Relaxed structures: amorphous Hf38La33Si29 oxide

A learned potential made each cell by melting and quenching, and DFT then relaxed it at 0 K.

A cell of the glass, with its volume free (Hf13La12O64Si10), relaxed in r2SCAN+rVV10:
99
Lattice="11.2881 0 0 0 11.2881 0 0 0 11.2881" pbc="T T T"
O 10.877 5.596 0.295
O 5.77 10.348 0.406
O 8.74 10.323 0.423
La 7.259 3.472 0.523
O 7.077 5.7 0.508
La 4.576 6.19 0.514
Si 8.601 8.734 0.515
O 10.133 8.211 0.583
Hf 7.31 0.367 0.816
O 2.472 0.864 0.91
O 0.191 2.968 1.051
O 8.929 1.609 1.288
Si 10.886 4.427 1.471
Hf 0.506 7.173 1.602
O 7.672 8.258 1.721
O 6.043 1.767 1.855
O 2.607 7.07 1.9
O 3.788 9.614 2.106
O 9.456 4.15 2.204
Hf 5.817 9.233 2.186
O 1.258 9.101 2.414
O 0.637 5.188 2.495
O 5.401 7.28 2.643
O 7.142 10.757 2.621
Si 2.758 8.478 2.693
O 0.244 0.585 2.769
La 7.85 6.115 2.814
Hf 10.085 1.83 2.944
La 2.476 0.226 3.247
O 10.593 7.402 3.179
Si 5.773 2.392 3.34
O 6.459 3.886 3.309
O 4.176 2.151 3.778
La 10.696 9.761 3.885
O 9.128 0.492 4.059
O 3.105 8.349 4.246
O 5.827 9.465 4.174
Hf 7.394 10.81 4.601
O 6.41 1.563 4.655
O 10.642 2.83 4.664
O 9.142 5.656 4.816
Hf 4.971 7.598 4.751
La 0.107 5.453 4.864
O 6.861 6.742 5.003
O 8.589 9.21 4.978
O 1.162 10.583 5.081
O 3.965 5.959 5.165
O 4.018 10.989 5.689
Hf 4.475 1.718 5.9
La 7.352 4.259 5.95
Hf 8.546 7.381 6.016
O 4.838 3.743 6.185
Si 10.35 2.622 6.278
O 10.709 7.461 6.316
O 2.224 4.491 6.372
Si 3.769 5.012 6.412
O 2.588 1.805 6.473
O 5.055 8.506 6.514
O 6.477 10.853 6.49
O 8.783 2.355 6.559
Si 5.02 10.093 6.688
O 10.939 4.052 6.84
La 1.852 10.926 7.14
O 0.01 1.609 7.188
O 8.269 5.818 7.258
Hf 1.449 3.144 7.669
O 8.068 8.354 7.703
O 5.308 1.799 7.752
Si 0.148 7.525 7.766
O 4.337 5.457 7.879
O 1.348 6.472 8.023
O 4.247 10.342 8.102
La 7.413 1.161 8.197
O 0.611 9.044 8.214
O 7.008 3.81 8.414
Hf 5.029 3.725 8.66
O 3.117 3.096 8.793
Si 8.079 9.24 9.021
O 10.464 7.117 9.067
O 9.462 10.096 9.153
O 6.758 10.165 9.159
O 0.679 3.844 9.495
La 8.417 5.708 9.463
O 1.505 1.183 9.771
Hf 0.963 5.838 9.931
Hf 4.846 9.715 9.985
Hf 11.064 9.069 10.152
O 8.059 8.184 10.333
O 7.292 1.454 10.417
O 9.131 3.681 10.371
O 4.897 7.872 10.439
O 2.963 10.26 10.394
La 10.382 1.888 10.504
O 4.984 3.879 10.686
Si 1.9 0.048 10.911
O 1.087 7.713 10.872
La 2.636 3.018 11.037
O 2.504 5.32 11.003
O 0.416 10.664 11.104

A cell of the glass, with its volume free (Hf14La12O66Si10), relaxed in r2SCAN+rVV10:
102
Lattice="11.2542 0 0 0 11.2542 0 0 0 11.2542" pbc="T T T"
Hf 10.748 9.587 0.046
O 4.91 4.715 0.215
La 11.091 6.264 0.322
O 3.888 8.11 0.468
O 1.396 8.573 0.5
Hf 4.426 0.908 0.579
O 6.329 0.464 0.731
Hf 8.276 0.17 1.147
O 3.201 2.685 1.091
O 9.802 4.615 1.058
O 8.665 2.181 1.158
La 5.641 6.68 1.167
O 9.899 8.113 1.259
O 1.807 5.269 1.425
O 0.219 2.222 1.459
O 3.885 10.481 1.617
O 10.41 10.915 1.589
O 7.449 9.549 1.726
Hf 2.888 8.757 2.35
Hf 9.879 3.235 2.391
O 7.508 6.124 2.532
O 4.736 1.593 2.697
Hf 8.425 8.158 2.704
Hf 0.513 0.592 2.817
Si 3.394 2.507 2.765
O 3.825 6.889 2.852
O 1.413 9.984 3.043
O 8.013 0.403 3.214
La 5.793 10.64 3.221
O 1.209 7.444 3.312
O 2.221 1.513 3.375
O 3.36 3.971 3.388
Hf 1.948 5.471 3.413
O 0.294 4.36 3.674
O 10.322 1.736 3.807
O 8.73 4.067 3.911
Si 8.114 5.56 3.957
O 6.718 8.298 3.986
O 3.922 9.281 4.013
O 9.446 9.313 3.991
O 9.228 6.719 4.256
Hf 0.252 8.87 4.494
Hf 9.234 0.09 4.692
O 0.026 10.955 4.682
La 4.759 7.298 5.006
O 7.029 5.631 5.214
O 2.655 5.761 5.324
La 2.728 11.038 5.342
O 5.2 11.249 5.618
La 10.638 3.533 5.678
O 1.706 8.882 5.811
O 7.712 10.438 5.869
La 8.275 8.078 6.089
O 8.947 1.486 6.202
O 3.168 2.05 6.31
O 10.361 9.073 6.495
Si 6.201 10.356 6.516
Si 1.773 5.541 6.647
O 0.295 6.152 6.582
O 0.51 1.732 6.673
O 5.778 8.787 6.707
O 6.533 2.812 6.847
O 1.588 3.992 7.122
Hf 6.906 4.903 7.142
O 5.013 5.629 7.092
Si 1.875 2.356 7.239
Si 8.054 2.357 7.232
O 8.768 3.85 7.268
O 3.005 10.805 7.582
O 2.615 6.367 7.8
O 7.904 6.451 7.792
La 4.73 1.477 7.949
La 0.778 8.256 7.861
O 6.245 10.981 8.017
Si 4.085 5.962 8.386
O 8.1 8.984 8.471
La 9.392 10.946 8.463
O 8.139 1.705 8.696
O 2.284 1.825 8.728
O 3.936 4.487 9.192
O 6.624 4.395 9.282
O 4.735 7.048 9.32
O 0.308 10.306 9.399
Hf 2.239 11.048 9.385
Hf 8.534 7.297 9.533
O 2.65 8.905 9.469
La 5.623 9.174 9.466
O 9.508 5.579 9.92
O 10.421 8.045 9.893
Si 5.299 3.968 10.073
O 4.164 11.141 10.079
O 10.556 1.729 10.179
O 5.082 2.397 10.262
La 8.907 3.424 10.304
O 2.187 6.39 10.434
O 1.134 3.495 10.615
O 9.007 10.478 10.717
O 7.037 7.583 10.786
Si 2.587 7.938 10.76
Si 0.592 2.009 11.101
O 1.656 0.755 11.179
Hf 2.728 4.411 11.245

A cell of the glass, with its volume free (Hf13La12O66Si11), relaxed in r2SCAN+rVV10:
102
Lattice="11.2624 0 0 0 11.2624 0 0 0 11.2624" pbc="T T T"
O 9.09 6.496 0.175
O 11.229 8.371 0.288
O 3.911 2.473 0.46
O 6.5 1.893 0.711
La 8.417 0.6 0.802
O 10.241 2.192 0.878
O 7.529 4.547 1.071
La 3.677 8.768 1.209
Si 8.93 5.348 1.307
O 6.288 7.28 1.303
O 10.5 10.703 1.302
O 10.395 4.689 1.518
O 1.809 7.039 1.524
O 1.752 3.616 1.584
O 4.075 0.23 1.818
Si 0.645 8.117 1.815
O 5.05 4.544 2.107
La 8.509 8.614 2.18
Hf 3.219 2.238 2.315
Hf 6.529 3.091 2.294
O 7.106 10.697 2.325
Hf 0.079 3.049 2.416
O 1.379 9.485 2.353
O 8.584 6.04 2.742
O 1.411 1.33 2.84
O 8.356 2.404 2.768
Hf 6.451 6.043 2.846
O 10.745 7.704 2.848
O 5.22 1.968 3.246
Hf 0.15 10.917 3.233
Hf 5.405 11.118 3.317
O 4.708 9.189 3.411
O 10.422 1.51 3.81
O 7.191 7.64 3.859
O 9.477 10.128 3.898
O 0.21 4.018 4.129
O 6.649 4.262 4.075
Si 8.917 2.017 4.229
O 3.187 3.289 4.202
O 4.942 6.305 4.294
La 10.308 5.989 4.583
O 4.083 0.283 4.876
O 8.007 0.855 4.859
Hf 4.819 4.212 4.879
Hf 5.606 8.201 4.856
O 6.862 9.927 5.071
Si 8.399 10.523 5.095
O 0.777 10.875 5.109
O 9.018 3.261 5.245
La 1.138 2.146 5.441
O 9.202 7.823 5.93
O 5.331 2.44 6.141
Si 4.268 1.176 6.169
O 0.33 6.881 6.301
O 9.212 10.468 6.502
O 4.669 8.744 6.552
O 6.966 6.536 6.66
O 4.824 5.079 6.762
La 0.187 9.398 6.803
O 2.943 1.744 6.896
O 9.324 5.445 7.003
Si 8.546 6.907 7.046
O 11.105 2.76 7.194
Hf 9.272 3.405 7.185
O 5.132 0.22 7.269
Si 6.226 5.357 7.555
O 7.136 4.022 7.719
Si 5.078 9.855 7.655
O 8.249 1.792 7.819
O 1.81 5.233 7.834
Si 0.774 6.464 7.805
Hf 6.234 2.135 8.108
O 1.597 7.862 8.183
O 6.476 9.484 8.314
La 3.572 6.794 8.467
O 1.396 10.809 8.5
O 8.483 7.53 8.562
La 8.431 10.809 8.629
O 3.847 9.543 8.696
O 5.887 5.986 9.008
La 2.398 2.76 9.087
O 11.012 6.412 9.124
O 4.93 3.07 9.207
O 10.494 9.496 9.184
Si 2.725 10.538 9.355
O 3.55 0.646 9.648
O 6.552 0.801 9.632
O 0.115 3.361 10.023
O 10.025 0.773 10.072
Hf 9.799 7.798 10.06
O 2.86 4.79 10.191
La 6.37 8.127 10.33
Si 10.993 1.969 10.718
O 4.163 7.238 10.685
Hf 0.226 10.443 10.732
O 2.198 9.849 10.752
O 1.091 1.089 10.877
O 8.442 9.233 10.945
La 4.945 4.693 11.007
Hf 4.996 0.768 11.089
La 0.985 5.395 11.228
O 5.249 10.031 11.21

A cell of the glass, with its volume free (Hf14La12O66Si10), relaxed in r2SCAN+rVV10:
102
Lattice="11.2944 0 0 0 11.2944 0 0 0 11.2944" pbc="T T T"
O 10.25 2.927 0.305
Hf 5.524 3.544 0.442
O 10.799 8.386 0.433
O 1.029 1.29 0.547
La 8.106 8.838 0.62
Si 2.532 9.165 0.582
O 7.201 4.769 0.919
O 3.718 10.19 0.963
O 3.097 7.695 1.051
O 6.355 10.203 1.091
O 8.969 11.145 1.239
Hf 7.023 0.734 1.284
O 5.265 1.781 1.309
Si 0.085 2.352 1.331
O 1.237 9.86 1.317
La 2.378 5.283 1.558
O 6.595 7.495 1.895
La 3.11 0.889 2
O 1.063 3.397 2.087
O 4.804 4.554 2.178
O 10.579 1.631 2.542
O 9.276 8.307 2.521
Hf 7.567 5.918 2.615
Hf 0.002 8.732 2.561
O 9.48 5.489 2.676
O 0.571 6.695 2.694
La 5.024 9.05 2.784
O 7.435 1.41 3.096
Hf 9.195 0.499 3.485
O 4.611 11.157 3.523
Si 10.598 6.135 3.581
Si 5.29 4.325 3.706
O 1.627 0.651 3.844
O 6.907 4.427 3.788
O 1.525 9.049 3.881
O 7.658 10.224 3.91
O 10.467 10.177 4.027
O 2.368 5.002 4.109
O 4.703 2.999 4.421
La 0.536 2.68 4.507
O 7.525 7.035 4.469
O 10.482 7.489 4.507
Hf 8.683 8.657 4.471
O 10.921 5.02 4.747
O 4.86 5.527 4.749
La 5.91 0.966 4.994
O 9.724 1.657 4.986
Hf 0.988 10.614 5.105
La 1.748 7.097 5.189
O 3.881 8.379 5.172
O 2.443 2.627 5.846
Hf 3.38 4.36 5.759
O 8.696 4.524 6.226
Si 10.235 4.951 6.275
La 6.701 5.664 6.312
O 7.861 0.197 6.389
Si 3.997 9.397 6.399
O 5.445 10.147 6.362
O 2.761 10.554 6.435
O 0.631 0.745 6.518
O 8.761 8.852 6.518
O 0.647 8.872 6.703
O 2.176 5.558 6.828
O 11.021 3.718 6.984
O 10.662 6.344 6.977
La 9.105 2.063 7.219
O 4.771 4.573 7.312
O 4.434 1.329 7.473
Hf 2.386 1.434 7.466
O 6.821 2.418 7.538
Hf 7.147 10.095 7.468
O 6.222 8.052 7.847
Hf 10.262 8.243 7.761
O 3.546 8.693 7.841
Si 5.771 1.55 8.428
Hf 1.746 9.726 8.356
O 8.116 6.333 8.456
O 2.344 3.112 8.6
O 6.42 0.082 8.824
La 0.875 5.084 8.756
Si 7.39 7.701 8.897
O 11.082 9.708 8.914
O 1.85 0.229 9.026
O 8.391 8.988 9.029
Hf 4.065 4.041 9.145
O 10.864 7.125 9.362
O 3.058 5.793 9.464
O 9.587 1.291 9.617
O 8.854 3.838 9.612
O 5.227 2.38 9.738
La 4.309 7.521 9.817
O 5.798 4.92 10.015
O 2.31 9.014 10.241
Hf 7.759 5.351 10.349
O 6.733 7.4 10.349
Si 9.065 2.512 10.552
La 10.986 10.996 10.819
Si 10.734 6.929 10.986
O 7.622 2.205 11.267
O 3.632 3.887 11.259
O 0.567 5.805 11.255
O 9.167 6.493 11.251

A cell of the glass, with its volume free (Hf14La12O66Si10), relaxed in r2SCAN+rVV10:
102
Lattice="11.2258 0 0 0 11.2258 0 0 0 11.2258" pbc="T T T"
O 1.554 9.497 0.026
La 3.198 0.201 0.064
La 7.272 9.294 0.151
O 3.099 4.648 0.299
O 5.829 4.77 0.285
O 7.024 0.499 0.604
O 10.095 7.77 0.849
La 4.237 6.709 0.86
O 1.207 1.179 0.96
O 7.861 2.937 1.028
O 4.287 2.151 1.124
La 1.017 4.651 1.197
O 4.869 9.518 1.208
O 1.922 6.878 1.381
Hf 7.593 4.843 1.537
Hf 0.705 8.337 1.56
O 10.071 0.768 1.713
O 6.69 6.896 1.972
Si 0.239 1.457 2.249
O 8.164 9.579 2.207
O 9.406 5.159 2.315
O 11.154 3.012 2.498
O 3.868 0.245 2.632
O 1.148 9.97 2.572
Si 4.64 10.009 2.734
Si 4.294 1.856 2.752
La 7.833 0.599 2.863
O 4.421 6.156 3.312
La 8.951 7.77 3.251
O 5.747 1.964 3.432
Si 5.997 6.365 3.36
O 0.08 7.686 3.378
O 3.562 9.016 3.447
O 3.125 2.701 3.487
O 6.797 4.933 3.506
O 0.722 0.951 3.713
O 5.933 10.123 3.698
O 8.559 2.659 3.802
O 1.092 4.883 3.787
Hf 10.005 3.988 3.914
Si 0.681 10.576 3.967
O 10.413 10.162 4.414
O 6.381 7.35 4.585
O 9.893 5.894 4.775
Hf 0.69 6.512 4.884
Si 3.015 9.141 4.98
Hf 2.22 3.546 5.081
O 1.851 10.321 5.128
O 0.153 3.038 5.348
La 6.715 3.224 5.324
O 2.308 7.741 5.315
O 8.435 8.582 5.526
Hf 6.375 9.226 5.553
O 4.214 3.892 5.849
O 4.28 9.464 5.929
La 4.549 6.242 6.047
O 7.32 10.938 5.999
O 9.099 3.723 6.116
O 9.685 1.09 6.249
O 2.077 5.335 6.158
Hf 9.365 10.313 6.174
Si 10.233 2.594 6.451
O 2.435 2.193 6.645
O 6.653 5.226 6.792
La 8.799 6.302 6.765
O 11.194 6.84 6.805
O 5.731 1.977 7.172
O 11.064 9.911 7.212
O 6.095 8.128 7.266
La 1.481 0.272 7.546
Hf 4.078 2.859 7.674
O 3.5 7.201 7.822
O 10.912 2.589 7.917
Hf 1.617 6.47 7.866
O 8.686 10.017 8.12
La 7.062 0.511 8.375
O 9.035 4.909 8.693
O 1.295 4.854 8.847
Hf 4.852 8.542 8.814
O 4.582 4.374 8.884
O 2.921 10.007 9.011
O 0.928 8.125 9.097
Hf 10.313 9.46 9.116
Hf 10.743 4.081 9.287
La 6.76 5.348 9.292
O 3.512 1.929 9.514
O 9.377 7.662 9.535
O 5.752 10.227 9.461
O 0.337 11.216 9.504
Si 2.142 8.851 9.889
O 8.682 1.584 10.072
O 6.285 2.459 10.098
O 5.93 7.461 10.077
O 3.362 7.882 10.266
O 10.852 5.668 10.73
O 9.479 10.298 10.73
O 10.966 2.906 10.821
Hf 4.424 3.431 10.757
Hf 10.463 0.902 10.906
Si 9.665 6.741 10.855
Si 7.43 1.899 11.1
O 8.255 6.005 11.207

A cell of the glass, with its volume free (Hf13La10O63Si11), relaxed in r2SCAN+rVV10:
97
Lattice="11.0393 0 0 0 11.0393 0 0 0 11.0393" pbc="T T T"
O 1.825 1.959 0.106
O 4.02 3.416 0.135
Hf 8.498 3.812 0.068
O 7.016 5.282 0.099
O 8.157 7.562 0.413
O 5.312 10.132 0.42
O 5.472 7.427 0.489
O 3.145 8.889 0.537
Si 9.754 7.058 0.723
O 8.272 10.973 0.684
Si 2.647 3.06 0.949
Si 6.843 6.669 0.878
La 3.127 0.094 1.001
O 1.65 4.348 1.025
O 1.578 6.918 1.101
O 5.648 1.402 1.329
O 0.795 10.962 1.839
O 8.462 3.513 2.028
Si 1.982 5.66 1.971
O 3.577 5.65 2.34
O 10.003 6.892 2.276
O 3.226 2.507 2.372
O 6.888 6.608 2.521
La 4.22 8.106 2.458
Hf 5.228 2.429 2.926
La 8.149 10.474 3.041
O 9.899 1.291 3.065
Si 0.145 0.274 3.275
O 3.41 10.205 3.307
O 6.317 8.97 3.378
O 1.38 5.463 3.461
O 7.094 1.678 3.749
Hf 8.781 2.952 3.832
O 5.276 4.205 3.836
Si 7.143 7.614 3.797
O 10.443 10.021 3.92
O 1.334 0.927 4.236
La 10.263 6.037 4.327
O 8.589 8.121 4.306
O 8.231 4.861 4.414
Hf 3.38 5.049 4.387
O 4.646 1.392 4.536
O 3.239 7.209 4.505
O 10.559 3.52 4.634
Hf 3.123 0.072 5.037
O 6.395 6.947 5.068
O 2.393 3.575 5.233
Hf 6.482 4.937 5.472
O 7.573 10.658 5.555
Hf 6.352 1.163 5.711
Hf 0.876 2.452 5.655
O 10.265 0.979 6.048
O 7.199 3.012 6.016
O 4.5 5.179 6.038
Si 2.979 7.874 5.952
O 2.369 9.4 5.951
La 9.794 9.541 6.165
O 4.804 10.889 6.539
O 2.105 0.907 6.731
O 1.947 6.802 6.677
O 10.373 6.844 6.673
O 4.291 7.87 6.838
La 6.338 8.848 6.77
O 6.911 5.262 7.412
O 0.046 2.878 7.536
Si 10.122 1.526 7.581
Si 0.622 7.168 7.578
O 8.399 8.561 7.598
O 5.926 1.585 7.668
O 0.638 8.795 7.842
O 8.619 1.681 8.037
Hf 1.734 10.474 8.108
Si 4.891 0.364 8.248
Hf 7.239 3.232 8.209
La 4.352 5.872 8.232
O 10.927 0.41 8.493
O 3.685 10.233 8.669
O 2.81 3.86 8.922
La 8.321 6.645 8.889
O 6.026 7.62 8.903
O 5.384 3.818 8.959
O 8.76 4.301 9.022
O 0.693 6.49 9.038
O 6.072 10.495 9.037
O 4.216 1.443 9.42
O 3.187 7.582 9.429
Si 4.081 3.084 9.568
La 0.489 4.109 9.629
Hf 4.789 8.768 10.035
O 1.444 10.154 10.117
O 7.254 2.408 10.243
Hf 1.547 8.101 10.525
O 10.159 2.685 10.781
Hf 6.631 0.542 10.857
O 10.558 8.211 10.939
La 10.563 0.447 10.964
O 9.81 5.594 10.989
